Relaxed structures from a DFT study of an N vacancy near the interface of Si3N4 on Si(001)

They can include metastable forms and reference structures, such as a clean host or a free molecule. Learned potentials proposed many of the starting structures, and made any amorphous part.

A periodic cell (H18N71Si163, net moment 1 μB), relaxed in HSE06:
252
Lattice="11.5491 0 0 0 11.5491 0 0.5542 0.4135 28.1478" pbc="T T T"
Si 6.57 8.938 0.032
N 6.778 3.524 0.06
N 11.388 4.954 0.123
N 6.568 10.623 0.121
H 0.061 5.931 0.262
N 4.184 0.237 0.562
Si 9.719 0.438 0.789
Si 2.804 3.6 0.922
Si 9.901 4.51 0.989
Si 9.727 8.456 0.955
Si 2.564 0.031 1.22
Si 2.863 7.799 1.347
Si 5.674 3.751 1.366
Si 5.661 11.401 1.403
Si 5.242 7.846 1.566
Si 9.993 2.345 2.215
Si 2.266 5.707 2.303
Si 9.807 6.373 2.359
Si 5.91 5.828 2.538
Si 9.653 10.195 2.473
Si 6.068 1.85 2.646
Si 2.36 1.954 2.57
Si 2.201 9.706 2.588
Si 5.747 9.686 2.943
Si 0.259 6.046 3.646
Si 0.286 2.193 3.722
Si 8.107 2.137 3.761
Si 7.923 6.057 3.776
Si 0.129 9.896 3.758
Si 4.012 5.81 3.92
Si 4.165 1.951 4.037
Si 7.859 9.855 3.959
Si 3.871 9.762 4.232
Si 0.225 4.123 5.085
Si 7.964 4.081 5.117
Si 0.214 7.921 5.108
Si 0.224 0.258 5.154
Si 7.889 7.893 5.246
Si 7.944 0.262 5.253
Si 4.081 3.94 5.299
Si 3.987 7.731 5.338
Si 4.027 0.152 5.492
Si 9.87 4.071 6.504
Si 9.858 7.862 6.538
Si 9.875 0.196 6.594
Si 2.092 4.04 6.555
Si 6.052 4.042 6.56
Si 2.046 7.858 6.612
Si 5.969 7.857 6.609
Si 2.038 0.214 6.687
Si 6.041 0.206 6.682
Si 9.847 2.165 7.911
Si 9.845 5.958 7.93
Si 9.856 9.777 7.939
Si 2.062 2.166 7.984
Si 6.005 2.161 7.983
Si 2.078 5.94 7.955
Si 5.994 5.943 7.959
Si 2.089 9.778 7.974
Si 6 9.775 7.976
Si 4.031 2.164 9.293
Si 7.94 2.162 9.313
Si 0.188 5.94 9.338
Si 4.032 5.965 9.283
Si 7.916 5.958 9.307
Si 4.043 9.782 9.303
Si 7.922 9.754 9.327
Si 11.712 2.162 9.352
Si 0.196 9.752 9.359
Si 4.035 0.193 10.593
Si 7.916 0.194 10.598
Si 11.734 0.185 10.628
Si 4.017 4.079 10.68
Si 7.903 4.077 10.713
Si 11.735 4.071 10.745
Si 7.895 7.832 10.731
Si 4.034 7.853 10.697
Si 11.748 7.823 10.75
Si 5.97 0.228 11.917
Si 2.121 0.211 11.958
Si 5.933 4.091 12.041
Si 9.816 11.68 11.97
Si 2.129 4.086 12.099
Si 9.814 4.081 12.094
Si 2.138 7.835 12.124
Si 5.938 7.835 12.096
Si 9.812 7.791 12.108
Si 5.895 2.13 13.311
Si 9.818 2.067 13.269
Si 2.086 9.861 13.331
Si 5.99 9.876 13.276
Si 2.157 2.108 13.355
Si 9.805 9.765 13.356
Si 2.153 5.935 13.604
Si 5.896 5.918 13.559
Si 9.812 5.925 13.597
Si 7.863 2.025 14.53
Si 11.737 2.03 14.596
Si 4.058 10.023 14.572
Si 7.871 9.743 14.683
Si 11.717 9.783 14.714
Si 4.036 2.192 14.791
Si 7.821 5.848 14.926
Si 11.772 5.929 14.989
Si 4.037 5.923 15.116
Si 7.854 11.727 15.927
Si 4.123 8.22 15.974
Si 11.648 11.73 16.019
Si 4.018 0.279 16.13
Si 7.866 3.74 16.085
Si 11.719 3.794 16.102
Si 7.776 7.871 16.151
Si 11.844 7.984 16.247
Si 3.998 3.801 16.574
H 9.62 9.807 17.131
Si 9.69 0.679 17.283
Si 9.797 3.152 17.288
Si 9.747 8.316 17.31
Si 2.359 8.683 17.397
Si 6.032 11.702 17.393
Si 1.992 11.789 17.402
Si 5.905 8.529 17.469
Si 6.168 3.209 17.653
Si 1.805 3.306 17.738
N 6.085 10.131 18.175
N 2.106 10.247 18.256
N 6.273 1.548 18.466
N 1.625 1.64 18.481
N 2.772 7.43 18.544
N 5.644 7.376 18.742
H 6.378 6.68 18.824
N 9.801 3.992 18.876
N 6.645 4.328 18.949
N 1.334 4.517 18.947
H 11.587 7.188 18.878
H 6.819 10.094 18.89
N 4.014 5.092 19.438
Si 4.173 6.825 19.413
N 11.133 9.878 19.443
Si 9.933 11.144 19.398
Si 1.356 7.328 19.528
Si 9.821 8.706 19.622
Si 8.222 4.061 19.676
Si 11.325 4.244 19.764
Si 1.246 10.145 19.788
Si 0.782 1.363 20.046
N 8.755 10.069 20.123
N 10.674 0.86 20.22
Si 6.406 1.692 20.226
Si 5.366 4.298 20.194
Si 2.469 4.889 20.268
H 10.053 1.639 20.409
N 1.637 8.725 20.539
N 7.815 2.621 20.619
N 5.096 2.705 20.71
N 0.494 2.919 20.657
N 1.738 6.327 20.809
N 1.595 11.532 20.802
H 4 10.244 20.88
N 9.283 7.755 20.991
N 8.384 5.045 21.089
H 6.118 8.672 21.052
N 4.15 7.158 21.19
N 10.937 5.058 21.276
N 5.987 0.575 21.525
Si 2.572 7.712 21.523
H 6.516 5.781 21.613
Si 8.345 9.214 21.599
N 5.776 5.095 21.67
Si 9.581 6.146 21.698
N 6.62 9.237 21.732
N 3.083 4.367 21.818
N 3.988 10.397 21.887
Si 11.234 3.476 22.043
Si 8.289 3.588 21.998
Si 4.882 1.805 22.174
Si 4.28 5.69 22.223
Si 2.651 11.47 22.228
Si 5.695 10.581 22.299
N 3.169 1.57 22.372
N 9.769 2.769 22.381
H 11.551 8.73 22.457
Si 2.487 3.095 22.837
H 11.003 11.562 22.802
N 11.271 7.943 23.029
N 2.392 8.062 23.107
N 0.803 3.023 23.212
N 8.953 9.532 23.231
N 9.232 6.413 23.434
N 7.98 3.794 23.708
N 5.436 2.055 23.835
Si 9.792 8.073 23.828
N 2.08 10.827 23.792
N 10.873 11.515 23.81
N 8.208 0.931 23.861
Si 9.091 2.4 23.901
N 4.201 5.921 23.932
Si 1.074 7.414 23.91
N 1.306 5.765 24.021
N 6.034 10.82 24.013
Si 9.214 11.068 24.179
H 4.41 7.912 24.253
Si 2.645 9.235 24.303
N 3.047 3.517 24.383
Si 6.575 0.88 24.45
H 0.554 5.259 24.476
Si 8.345 5.306 24.501
Si 2.768 5.202 24.709
N 4.281 8.82 24.688
Si 11.962 2.73 24.836
Si 0.786 11.529 24.761
N 6.981 6.239 24.956
N 10.256 2.496 25.073
Si 4.429 2.787 25.091
Si 5.42 5.614 25.103
N 1.377 8.421 25.299
Si 5.549 9.751 25.289
N 1.279 1.471 25.518
N 10.088 8.385 25.546
N 5.104 4.137 25.905
N 11.91 4.068 25.896
N 8.796 10.813 25.852
N 9.068 4.85 26.035
N 11.891 10.704 26.138
N 6.582 0.995 26.192
Si 11.652 9.03 26.247
N 3.922 1.648 26.269
Si 10.278 3.7 26.259
N 6.978 8.807 26.29
Si 8.811 9.201 26.349
N 2.68 5.456 26.412
Si 6.723 7.047 26.496
N 5.13 6.523 26.634
N 4.779 10.534 26.558
Si 2.317 1.699 26.905
Si 5.051 0.601 26.992
H 4.048 10.005 27.011
Si 8.009 11.92 27.028
Si 1.395 4.558 27.137
Si 4.237 5.122 27.13
H 10.249 3.233 27.646
Si 8.534 5.053 27.701
N 7.759 6.562 27.734
N 2.178 3.195 27.842
Si 12.007 11.067 27.814
N 9.041 1.309 27.896
N 11.606 9.241 28.013
N 2.039 11.886 27.99
H 7.627 2.964 28.091
H 8.379 7.29 28.077
H 3.037 8.374 28.063
N 8.847 8.976 28.056

A periodic cell (H18N71Si163, charge -1), relaxed in HSE06:
252
Lattice="11.5491 0 0 0 11.5491 0 0.5542 0.4135 28.1478" pbc="T T T"
N 6.704 3.588 0.103
Si 6.575 8.958 0.057
N 6.578 10.64 0.117
N 11.417 4.806 0.233
H 0.134 5.778 0.314
N 4.212 0.229 0.549
Si 9.742 0.425 0.761
Si 9.722 8.432 0.95
Si 9.861 4.479 1.027
Si 2.567 0.089 1.143
Si 3.4 4.108 1.312
Si 2.958 7.982 1.418
Si 5.688 11.461 1.406
Si 1.891 2.288 1.491
Si 5.754 3.849 1.546
Si 5.313 7.899 1.64
Si 9.909 2.335 2.231
Si 9.852 6.38 2.363
Si 2.44 5.975 2.501
Si 9.683 10.197 2.454
Si 6.003 1.887 2.738
Si 6.028 5.922 2.662
Si 2.269 9.874 2.655
Si 5.8 9.766 2.971
Si 0.38 2.292 3.473
Si 0.315 6.115 3.658
Si 0.166 9.957 3.749
Si 3.888 2.009 3.82
Si 8.067 2.148 3.783
Si 8.026 6.128 3.856
Si 7.913 9.912 3.979
Si 4.154 5.948 4.088
Si 3.943 9.885 4.291
Si 0.314 0.383 5.039
Si 0.292 4.133 4.997
Si 8.003 4.107 5.13
Si 0.266 7.991 5.114
Si 4.121 3.917 5.236
Si 7.999 0.31 5.281
Si 7.959 7.97 5.293
Si 4.082 0.338 5.442
Si 4.073 7.87 5.431
Si 9.973 0.274 6.545
Si 2.143 4.078 6.506
Si 6.068 4.074 6.541
Si 9.942 4.096 6.463
Si 2.092 0.275 6.636
Si 2.088 7.921 6.632
Si 9.927 7.93 6.563
Si 6.072 0.272 6.674
Si 6.049 7.938 6.672
Si 9.901 2.212 7.899
Si 2.109 5.969 7.929
Si 6.027 5.974 7.95
Si 9.896 5.986 7.905
Si 9.926 9.86 7.928
Si 2.091 2.212 7.956
Si 6.05 2.212 7.985
Si 2.117 9.854 7.964
Si 6.048 9.862 8
Si 0.207 2.202 9.346
Si 4.059 2.199 9.275
Si 7.987 2.203 9.305
Si 0.226 5.971 9.326
Si 4.058 5.995 9.268
Si 7.957 5.983 9.286
Si 4.071 9.83 9.298
Si 7.981 9.821 9.322
Si 0.241 9.806 9.367
Si 0.214 0.231 10.637
Si 4.056 0.235 10.59
Si 7.953 0.242 10.605
Si 0.215 4.104 10.742
Si 4.039 4.108 10.668
Si 7.937 4.111 10.707
Si 0.226 7.856 10.738
Si 4.053 7.886 10.681
Si 7.932 7.869 10.703
Si 5.992 0.256 11.911
Si 2.147 0.239 11.963
Si 5.956 4.113 12.028
Si 9.843 11.713 11.979
Si 2.155 4.109 12.095
Si 9.841 4.105 12.092
Si 9.836 7.814 12.097
Si 2.161 7.856 12.116
Si 5.966 7.86 12.071
Si 9.832 2.095 13.277
Si 5.907 2.154 13.307
Si 2.1 9.878 13.325
Si 6.004 9.895 13.264
Si 2.17 2.132 13.359
Si 9.818 9.784 13.352
Si 5.911 5.939 13.543
Si 9.826 5.947 13.593
Si 2.167 5.954 13.6
Si 7.871 2.039 14.531
Si 11.748 2.043 14.601
Si 4.071 10.026 14.569
Si 7.877 9.75 14.677
Si 11.729 9.79 14.708
Si 4.046 2.2 14.792
Si 7.828 5.856 14.919
Si 11.782 5.936 14.985
Si 4.049 5.932 15.108
Si 7.85 11.733 15.921
Si 4.124 8.222 15.975
Si 11.649 11.733 16.015
Si 4.015 0.28 16.126
Si 7.854 3.748 16.091
Si 11.711 3.801 16.108
Si 7.769 7.875 16.148
Si 11.845 7.987 16.24
Si 3.99 3.803 16.575
H 9.616 9.802 17.133
Si 9.686 0.673 17.279
Si 9.783 3.149 17.288
Si 9.743 8.31 17.299
Si 2.354 8.67 17.398
Si 6.024 11.699 17.388
Si 1.986 11.778 17.405
Si 5.896 8.522 17.478
Si 6.148 3.208 17.659
Si 1.79 3.295 17.742
N 6.083 10.129 18.173
N 2.097 10.233 18.256
N 6.252 1.542 18.464
N 1.612 1.627 18.485
N 2.762 7.414 18.545
N 5.625 7.373 18.758
N 9.777 3.975 18.882
H 6.375 6.7 18.871
H 11.575 7.171 18.863
H 6.82 10.095 18.885
N 6.617 4.317 18.962
N 1.311 4.496 18.955
N 3.991 5.072 19.448
Si 4.156 6.805 19.427
N 11.117 9.854 19.434
Si 9.916 11.119 19.39
Si 1.34 7.308 19.523
Si 9.806 8.679 19.614
Si 8.195 4.038 19.68
Si 11.301 4.223 19.771
Si 1.228 10.122 19.784
Si 0.76 1.342 20.047
N 8.739 10.04 20.111
N 10.651 0.834 20.22
Si 6.372 1.673 20.229
Si 5.339 4.279 20.212
Si 2.443 4.865 20.275
H 10.03 1.61 20.414
N 1.617 8.703 20.54
N 7.783 2.598 20.62
N 5.062 2.683 20.716
N 0.463 2.895 20.661
N 1.708 6.305 20.805
N 1.569 11.507 20.793
H 3.975 10.224 20.864
N 9.259 7.722 20.974
H 6.092 8.665 21.008
N 8.35 5.021 21.091
N 4.121 7.121 21.206
N 10.908 5.033 21.28
N 5.946 0.547 21.517
Si 2.545 7.681 21.527
Si 8.316 9.177 21.582
N 5.733 5.065 21.7
H 6.463 5.762 21.654
Si 9.549 6.117 21.7
N 6.591 9.213 21.704
N 3.037 4.332 21.826
N 3.959 10.358 21.874
Si 11.199 3.452 22.049
Si 8.251 3.566 22.002
Si 4.842 1.774 22.177
Si 2.618 11.427 22.222
Si 4.228 5.649 22.257
Si 5.665 10.549 22.291
N 3.129 1.529 22.366
N 9.731 2.747 22.377
H 11.528 8.663 22.467
H 10.933 11.532 22.747
Si 2.443 3.051 22.844
N 11.239 7.876 23.034
N 2.358 7.991 23.115
N 0.759 2.992 23.219
N 8.913 9.48 23.213
N 9.182 6.374 23.43
N 7.936 3.759 23.708
N 8.164 0.893 23.824
N 5.393 2.019 23.837
Si 9.752 8.024 23.824
N 2.026 10.752 23.76
N 10.812 11.464 23.754
Si 9.046 2.362 23.892
Si 1.042 7.346 23.925
N 4.134 5.861 23.969
N 6.003 10.784 24.001
N 1.263 5.705 24.105
Si 9.16 11.024 24.148
H 4.373 7.863 24.301
Si 2.607 9.179 24.3
Si 6.54 0.848 24.438
N 3.011 3.451 24.385
Si 8.296 5.271 24.51
H 0.52 5.223 24.61
N 4.246 8.793 24.687
Si 0.711 11.444 24.71
Si 11.906 2.669 24.84
Si 2.718 5.109 24.776
N 6.93 6.205 24.955
N 10.199 2.448 25.072
Si 4.393 2.749 25.111
Si 5.373 5.568 25.125
N 1.345 8.366 25.301
Si 5.521 9.723 25.292
N 1.232 1.372 25.434
N 10.039 8.33 25.537
N 8.745 10.773 25.813
N 11.866 3.988 25.926
N 5.077 4.093 25.931
N 9.022 4.815 26.039
N 11.799 10.641 26.098
N 6.566 0.986 26.174
Si 11.604 8.967 26.234
N 3.864 1.617 26.283
Si 10.22 3.646 26.272
N 6.938 8.787 26.289
Si 8.769 9.168 26.335
N 2.641 5.219 26.506
Si 6.667 7.03 26.495
N 4.763 10.528 26.547
N 5.068 6.5 26.618
Si 2.225 1.502 26.845
Si 5.041 0.592 26.989
H 3.995 10.04 26.983
Si 8.005 11.904 27.004
Si 1.344 4.338 27.242
Si 4.223 5.087 27.195
H 10.159 3.226 27.67
Si 8.498 5.055 27.715
N 7.729 6.57 27.716
N 9.089 1.263 27.83
Si 12.01 10.97 27.786
N 1.792 2.817 27.914
N 2.099 11.636 27.881
H 8.343 7.306 28.049
N 8.841 8.974 28.044
N 11.595 9.171 27.992
H 7.491 3.016 28.138
H 3.095 8.435 28.138

A periodic cell (H18N71Si163, charge -1), relaxed in HSE06:
252
Lattice="11.5491 0 0 0 11.5491 0 0.5542 0.4135 28.1478" pbc="T T T"
Si 6.572 8.959 0.036
N 6.68 3.605 0.083
N 6.579 10.644 0.117
N 11.421 4.824 0.167
H 0.089 5.813 0.174
N 4.205 0.284 0.531
Si 9.764 0.427 0.746
Si 9.731 8.444 0.941
Si 9.902 4.479 0.989
Si 2.557 0.123 1.136
Si 3.344 4.059 1.282
Si 2.943 7.948 1.401
Si 5.677 11.469 1.382
Si 5.722 3.882 1.517
Si 5.305 7.904 1.623
Si 9.992 2.335 2.201
Si 2.341 2.153 2.321
Si 9.865 6.372 2.344
Si 2.426 5.941 2.48
Si 9.69 10.203 2.453
Si 6.033 5.932 2.649
Si 2.256 9.853 2.609
Si 6.091 1.908 2.677
Si 5.793 9.775 2.954
Si 0.337 2.261 3.646
Si 0.312 6.101 3.659
Si 8.135 2.154 3.774
Si 8.035 6.132 3.838
Si 0.166 9.945 3.751
Si 4.097 2.014 3.949
Si 7.909 9.91 3.965
Si 4.148 5.955 4.058
Si 3.922 9.854 4.254
Si 0.27 0.33 5.116
Si 8.008 4.114 5.122
Si 0.263 4.157 5.065
Si 0.26 7.979 5.115
Si 7.994 0.306 5.271
Si 4.115 3.978 5.284
Si 7.957 7.969 5.283
Si 4.064 7.859 5.425
Si 4.052 0.259 5.475
Si 2.127 4.082 6.543
Si 9.914 4.11 6.502
Si 9.933 0.251 6.589
Si 6.084 4.075 6.554
Si 2.082 7.916 6.633
Si 9.918 7.928 6.565
Si 2.067 0.263 6.676
Si 6.069 0.268 6.673
Si 6.045 7.934 6.66
Si 9.886 2.209 7.917
Si 9.879 5.999 7.928
Si 2.088 2.209 7.979
Si 6.042 2.207 7.99
Si 2.106 5.978 7.95
Si 6.024 5.98 7.956
Si 2.113 9.836 7.984
Si 9.907 9.84 7.954
Si 6.041 9.853 7.998
Si 4.057 2.197 9.289
Si 7.975 2.199 9.317
Si 0.217 5.973 9.338
Si 4.058 5.996 9.28
Si 7.945 5.989 9.304
Si 4.07 9.823 9.308
Si 7.964 9.811 9.337
Si 0.196 2.199 9.359
Si 0.232 9.798 9.38
Si 0.209 0.226 10.644
Si 4.054 0.229 10.598
Si 7.945 0.237 10.614
Si 4.037 4.108 10.678
Si 7.926 4.11 10.716
Si 4.053 7.884 10.694
Si 7.917 7.867 10.723
Si 11.758 4.104 10.75
Si 0.221 7.854 10.753
Si 5.988 0.254 11.92
Si 2.144 0.237 11.968
Si 5.95 4.112 12.039
Si 9.838 11.709 11.983
Si 2.15 4.108 12.101
Si 9.834 4.104 12.097
Si 9.829 7.812 12.106
Si 2.158 7.855 12.125
Si 5.957 7.858 12.09
Si 9.828 2.092 13.278
Si 5.903 2.151 13.313
Si 2.097 9.878 13.331
Si 6 9.895 13.273
Si 2.168 2.13 13.362
Si 9.815 9.783 13.357
Si 5.905 5.936 13.555
Si 9.821 5.945 13.598
Si 2.165 5.952 13.607
Si 7.868 2.037 14.532
Si 11.745 2.041 14.6
Si 4.067 10.029 14.573
Si 7.877 9.749 14.681
Si 11.726 9.79 14.711
Si 4.043 2.202 14.796
Si 7.825 5.855 14.924
Si 11.778 5.936 14.988
Si 4.045 5.93 15.117
Si 7.851 11.732 15.922
Si 4.124 8.223 15.974
Si 11.646 11.734 16.016
Si 4.014 0.281 16.128
Si 7.855 3.745 16.088
Si 11.71 3.8 16.107
Si 7.771 7.875 16.15
Si 11.844 7.987 16.242
Si 3.99 3.802 16.581
H 9.618 9.804 17.13
Si 9.685 0.674 17.283
Si 9.783 3.15 17.287
Si 9.744 8.312 17.302
Si 2.355 8.672 17.396
Si 6.026 11.698 17.386
Si 1.985 11.781 17.402
Si 5.899 8.523 17.475
Si 6.153 3.206 17.656
Si 1.79 3.296 17.739
N 6.083 10.129 18.17
N 2.095 10.235 18.25
N 6.261 1.541 18.457
N 1.611 1.629 18.478
N 2.764 7.414 18.536
N 5.628 7.37 18.747
N 9.777 3.983 18.873
N 1.313 4.503 18.945
H 6.379 6.698 18.863
H 11.579 7.172 18.858
H 6.813 10.095 18.89
N 6.622 4.318 18.954
N 3.994 5.072 19.433
Si 4.159 6.804 19.419
N 11.116 9.855 19.433
Si 9.916 11.12 19.395
Si 1.344 7.31 19.518
Si 9.805 8.682 19.617
Si 8.198 4.042 19.677
Si 11.302 4.23 19.762
Si 1.229 10.125 19.781
Si 0.76 1.345 20.042
N 8.738 10.042 20.113
N 10.652 0.835 20.219
Si 6.379 1.671 20.223
Si 5.34 4.277 20.201
Si 2.449 4.868 20.267
H 10.031 1.61 20.423
N 1.624 8.705 20.53
N 7.787 2.6 20.613
N 0.459 2.9 20.643
N 5.066 2.68 20.699
N 1.714 6.307 20.797
N 1.572 11.511 20.786
H 3.987 10.235 20.851
N 9.255 7.723 20.972
H 6.082 8.647 21.029
N 8.353 5.023 21.088
N 4.129 7.123 21.193
N 10.909 5.039 21.269
N 5.954 0.544 21.506
Si 2.553 7.685 21.518
H 6.478 5.753 21.639
Si 8.313 9.175 21.585
N 5.74 5.064 21.684
Si 9.552 6.119 21.699
N 6.59 9.21 21.706
N 3.05 4.333 21.811
N 3.964 10.36 21.862
Si 11.202 3.456 22.037
Si 8.254 3.567 21.999
Si 4.85 1.776 22.166
Si 4.242 5.652 22.249
Si 2.625 11.429 22.216
Si 5.666 10.55 22.289
N 3.138 1.531 22.356
N 9.735 2.75 22.369
H 11.524 8.687 22.473
H 10.934 11.51 22.738
Si 2.448 3.055 22.833
N 11.239 7.886 23.023
N 2.366 7.997 23.104
N 0.764 2.99 23.194
N 8.909 9.477 23.215
N 9.187 6.376 23.429
N 7.942 3.76 23.704
N 2.032 10.748 23.744
N 10.816 11.448 23.746
N 8.169 0.89 23.814
N 5.414 2.031 23.813
Si 9.757 8.026 23.824
Si 9.053 2.36 23.887
Si 1.046 7.35 23.907
N 1.273 5.708 24.044
N 4.157 5.87 23.958
N 5.998 10.787 24.002
Si 9.165 11.024 24.145
H 4.372 7.859 24.316
Si 2.61 9.181 24.291
Si 6.546 0.851 24.429
N 3.018 3.467 24.367
Si 8.298 5.27 24.51
H 0.538 5.214 24.556
Si 2.722 5.133 24.747
N 4.247 8.795 24.692
Si 0.722 11.452 24.694
Si 11.914 2.675 24.821
N 6.933 6.2 24.962
N 10.202 2.437 25.07
Si 4.392 2.739 25.084
Si 5.377 5.559 25.133
N 1.347 8.366 25.287
Si 5.526 9.719 25.295
N 1.244 1.374 25.389
N 10.051 8.337 25.536
N 8.759 10.778 25.816
N 11.857 4.037 25.853
N 5.062 4.077 25.926
N 9.019 4.811 26.038
N 11.832 10.649 26.093
N 6.58 0.982 26.167
N 3.881 1.554 26.194
Si 10.241 3.663 26.246
Si 11.619 8.978 26.229
N 6.95 8.78 26.29
Si 8.781 9.171 26.334
N 2.628 5.307 26.457
Si 6.675 7.016 26.507
N 5.083 6.472 26.644
N 4.8 10.499 26.588
Si 2.246 1.573 26.808
Si 5.043 0.589 26.965
H 3.99 10.038 26.975
Si 8.015 11.91 27.003
Si 1.368 4.329 27.184
Si 4.178 5.061 27.165
H 10.206 3.231 27.643
Si 8.502 5.047 27.713
N 7.747 6.572 27.727
N 1.904 2.879 27.762
Si 12.029 10.999 27.774
N 9.086 1.27 27.85
N 2.091 11.709 27.901
H 8.37 7.309 28.041
N 8.846 8.983 28.045
N 11.605 9.19 27.989
H 7.438 3.031 28.096
H 3.086 8.4 28.12
